Relaxed structures: R-3m RbDyO2(10-14) on F-43m ZnS(110)

3 cells of RbDyO2(10-14) on 4 of ZnS(110), with [20-2-1] along [1-10]; the film is strained by +3.3% and −0.2% in the plane and −0.5% along its normal. The learned potential PET-MAD placed the film on the substrate, for up to three pairs of terminations. DFT then relaxed up to 6 Å on each side of the interface, with the rest of the substrate held and the rest of the film rigid, and the same atoms of each slab alone.

The interface (24 Dy, 48 O, 24 Rb, 40 S and 40 Zn atoms), relaxed in r2SCAN+rVV10:
176
Lattice="7.595 0 0 0 10.7409 0 0 0 51.84" pbc="T T F"
S 3.796 4.121 6.806
S 7.593 4.121 6.806
S 3.796 9.491 6.806
S 7.593 9.491 6.806
Zn 1.896 3.067 7.372
Zn 5.693 3.067 7.372
Zn 1.896 8.438 7.372
Zn 5.693 8.438 7.372
Zn 0.002 5.366 8.747
Zn 3.799 5.366 8.747
Zn 0.002 10.737 8.747
Zn 3.799 10.737 8.747
S 1.9 1.343 8.848
S 5.697 1.343 8.848
S 1.9 6.714 8.848
S 5.697 6.714 8.848
S 0.001 4.047 10.705
S 3.799 4.047 10.705
S 0.001 9.418 10.705
S 3.799 9.418 10.705
Zn 1.9 2.696 10.754
Zn 5.697 2.696 10.754
Zn 1.9 8.066 10.754
Zn 5.697 8.066 10.754
Zn 0 0 12.625
Zn 3.798 0 12.625
S 1.899 1.343 12.625
S 5.696 1.343 12.625
Zn 0 5.37 12.625
Zn 3.798 5.37 12.625
S 1.899 6.713 12.625
S 5.696 6.713 12.625
Zn 1.899 2.685 14.524
Zn 5.696 2.685 14.524
S 0 4.028 14.524
S 3.798 4.028 14.524
Zn 1.899 8.056 14.524
Zn 5.696 8.056 14.524
S 0 9.398 14.524
S 3.798 9.398 14.524
Zn 0 0 16.423
Zn 3.798 0 16.423
S 1.899 1.343 16.423
S 5.696 1.343 16.423
Zn 0 5.37 16.423
Zn 3.798 5.37 16.423
S 1.899 6.713 16.423
S 5.696 6.713 16.423
Zn 1.899 2.685 18.321
Zn 5.696 2.685 18.321
S 0 4.028 18.321
S 3.798 4.028 18.321
Zn 1.899 8.056 18.321
Zn 5.696 8.056 18.321
S 0 9.398 18.321
S 3.798 9.398 18.321
Zn 3.801 0.018 20.232
Zn 0.004 0.075 20.151
S 5.68 1.389 20.226
Zn 0.004 5.324 20.218
S 5.687 6.646 20.166
S 1.905 6.666 20.201
S 1.921 1.387 20.251
Zn 3.79 5.287 20.319
Zn 1.955 8.108 22.009
Zn 5.653 8.069 21.978
S 7.593 9.361 21.954
S 0.016 3.911 22.131
S 3.815 9.421 22.138
Zn 2.028 2.646 22.245
Zn 5.564 2.674 22.187
S 3.781 4.141 22.388
Zn 0.063 5.758 23.387
Zn 7.592 0.291 23.465
S 5.769 6.817 23.887
S 5.633 1.235 23.981
S 1.813 6.979 24.01
S 1.937 1.213 24.077
Zn 3.817 10.41 24.297
Zn 3.778 5.832 24.38
Rb 6.135 3.921 26.055
O 3.654 9.664 26.089
O 3.727 5.794 26.33
Rb 6.244 7.824 26.69
Dy 2.251 7.768 26.786
Rb 6.214 0.569 26.868
Dy 2.321 0.709 26.892
O 3.719 2.401 26.896
Dy 2.315 4.098 26.959
O 0.888 5.998 27.136
O 0.892 9.511 27.135
O 0.822 2.396 27.171
O 2.361 7.763 29.004
O 2.287 0.572 29.118
O 2.279 4.197 29.123
Rb 4.694 5.894 29.181
Dy 0.757 2.388 29.403
Rb 4.634 2.418 29.393
Dy 0.773 5.963 29.358
Dy 0.823 9.541 29.376
Rb 4.646 9.539 29.355
O 6.932 0.575 29.642
O 6.933 7.764 29.627
O 6.938 4.179 29.654
O 0.738 2.381 31.67
O 0.738 5.961 31.67
O 0.738 9.541 31.67
Rb 3.05 0.594 31.921
Dy 6.849 0.592 31.92
Rb 3.05 4.175 31.921
Dy 6.849 4.173 31.92
Rb 3.05 7.755 31.921
Dy 6.849 7.753 31.92
O 5.362 2.386 32.17
O 5.362 5.966 32.17
O 5.362 9.547 32.17
O 6.758 0.591 34.21
O 6.758 4.171 34.21
O 6.758 7.751 34.21
Rb 1.476 2.384 34.461
Dy 5.275 2.382 34.46
Rb 1.476 5.965 34.461
Dy 5.275 5.963 34.46
Rb 1.476 9.545 34.461
Dy 5.275 9.543 34.46
O 3.787 0.596 34.71
O 3.787 4.176 34.71
O 3.787 7.756 34.71
O 5.184 2.381 36.75
O 5.184 5.961 36.75
O 5.184 9.541 36.75
Dy 3.7 0.592 37
Rb 7.496 0.594 37.001
Dy 3.7 4.173 37
Rb 7.496 4.175 37.001
Dy 3.7 7.753 37
Rb 7.496 7.755 37.001
O 2.212 2.386 37.25
O 2.212 5.966 37.25
O 2.212 9.547 37.25
O 3.609 0.591 39.29
O 3.609 4.171 39.29
O 3.609 7.751 39.29
Dy 2.125 2.382 39.54
Rb 5.921 2.384 39.541
Dy 2.125 5.963 39.54
Rb 5.921 5.965 39.541
Dy 2.125 9.543 39.54
Rb 5.921 9.545 39.541
O 0.638 0.596 39.79
O 0.638 4.176 39.79
O 0.638 7.756 39.79
O 2.048 2.384 41.833
O 2.048 5.965 41.833
O 2.048 9.545 41.833
Dy 0.614 0.593 42.111
Rb 4.298 0.593 42.11
Dy 0.614 4.173 42.111
Rb 4.298 4.173 42.11
Dy 0.614 7.753 42.111
Rb 4.298 7.753 42.11
O 6.681 2.383 42.321
O 6.681 5.963 42.321
O 6.681 9.543 42.321
O 0.465 0.59 44.37
O 0.465 4.17 44.37
O 0.465 7.75 44.37
Dy 6.499 2.383 44.479
Dy 6.499 5.964 44.479
Dy 6.499 9.544 44.479
O 5.141 0.589 44.735
O 5.141 4.169 44.735
O 5.141 7.749 44.735
Rb 2.74 2.381 45.007
Rb 2.74 5.961 45.007
Rb 2.74 9.542 45.007

The strained slab of R-3m RbDyO2(10-14) alone (24 Dy, 48 O and 24 Rb atoms), relaxed in r2SCAN+rVV10:
96
Lattice="7.595 0 0 0 10.7409 0 0 0 32" pbc="T T F"
Rb 6.266 0.576 6.806
Rb 6.266 4.158 6.797
Rb 6.266 7.738 6.799
O 3.843 2.367 7.03
O 3.843 5.948 7.03
O 3.843 9.528 7.031
Dy 2.487 0.578 7.279
Dy 2.487 4.158 7.279
Dy 2.487 7.738 7.279
O 0.94 2.367 7.374
O 0.94 5.947 7.374
O 0.94 9.528 7.374
O 2.308 0.578 9.422
O 2.309 4.158 9.422
O 2.308 7.738 9.422
Dy 0.782 2.368 9.636
Dy 0.781 5.948 9.636
Dy 0.782 9.528 9.636
Rb 4.687 2.37 9.653
Rb 4.686 5.95 9.653
Rb 4.686 9.529 9.654
O 6.944 0.578 9.889
O 6.945 4.158 9.889
O 6.944 7.739 9.889
O 0.754 2.367 11.939
O 0.754 5.947 11.939
O 0.754 9.527 11.939
Rb 3.067 0.58 12.19
Dy 6.866 0.579 12.189
Rb 3.067 4.161 12.19
Dy 6.866 4.159 12.189
Rb 3.067 7.741 12.19
Dy 6.866 7.739 12.189
O 5.378 2.372 12.439
O 5.378 5.952 12.439
O 5.378 9.533 12.439
O 6.775 0.577 14.479
O 6.775 4.157 14.479
O 6.775 7.737 14.479
Rb 1.492 2.37 14.73
Dy 5.291 2.369 14.729
Dy 5.291 5.949 14.729
Rb 1.492 5.951 14.73
Rb 1.492 9.531 14.73
Dy 5.291 9.529 14.729
O 3.804 0.582 14.979
O 3.804 4.162 14.979
O 3.804 7.743 14.979
O 5.2 2.367 17.019
O 5.2 5.947 17.019
O 5.2 9.527 17.019
Dy 3.716 0.579 17.269
Rb 7.512 0.58 17.27
Dy 3.716 4.159 17.269
Rb 7.512 4.161 17.27
Dy 3.716 7.739 17.269
Rb 7.512 7.741 17.27
O 2.229 2.372 17.519
O 2.229 5.952 17.519
O 2.229 9.533 17.519
O 3.626 0.577 19.559
O 3.626 4.157 19.559
O 3.626 7.737 19.559
Dy 2.142 2.369 19.809
Rb 5.938 2.37 19.81
Dy 2.142 5.949 19.809
Rb 5.938 5.951 19.81
Dy 2.142 9.529 19.809
Rb 5.938 9.531 19.81
O 0.655 0.582 20.059
O 0.655 4.162 20.059
O 0.655 7.743 20.059
O 2.065 2.371 22.102
O 2.065 5.951 22.102
O 2.065 9.531 22.102
Dy 0.63 0.579 22.38
Rb 4.314 0.579 22.379
Dy 0.63 4.159 22.38
Rb 4.314 4.159 22.379
Dy 0.63 7.739 22.38
Rb 4.314 7.74 22.379
O 6.698 2.369 22.59
O 6.698 5.949 22.59
O 6.698 9.53 22.59
O 0.481 0.576 24.639
O 0.481 4.156 24.639
O 0.481 7.737 24.639
Dy 6.516 2.369 24.748
Dy 6.516 5.95 24.748
Dy 6.516 9.53 24.748
O 5.157 0.575 25.004
O 5.157 4.155 25.004
O 5.157 7.736 25.004
Rb 2.757 2.367 25.276
Rb 2.757 5.947 25.276
Rb 2.757 9.528 25.276
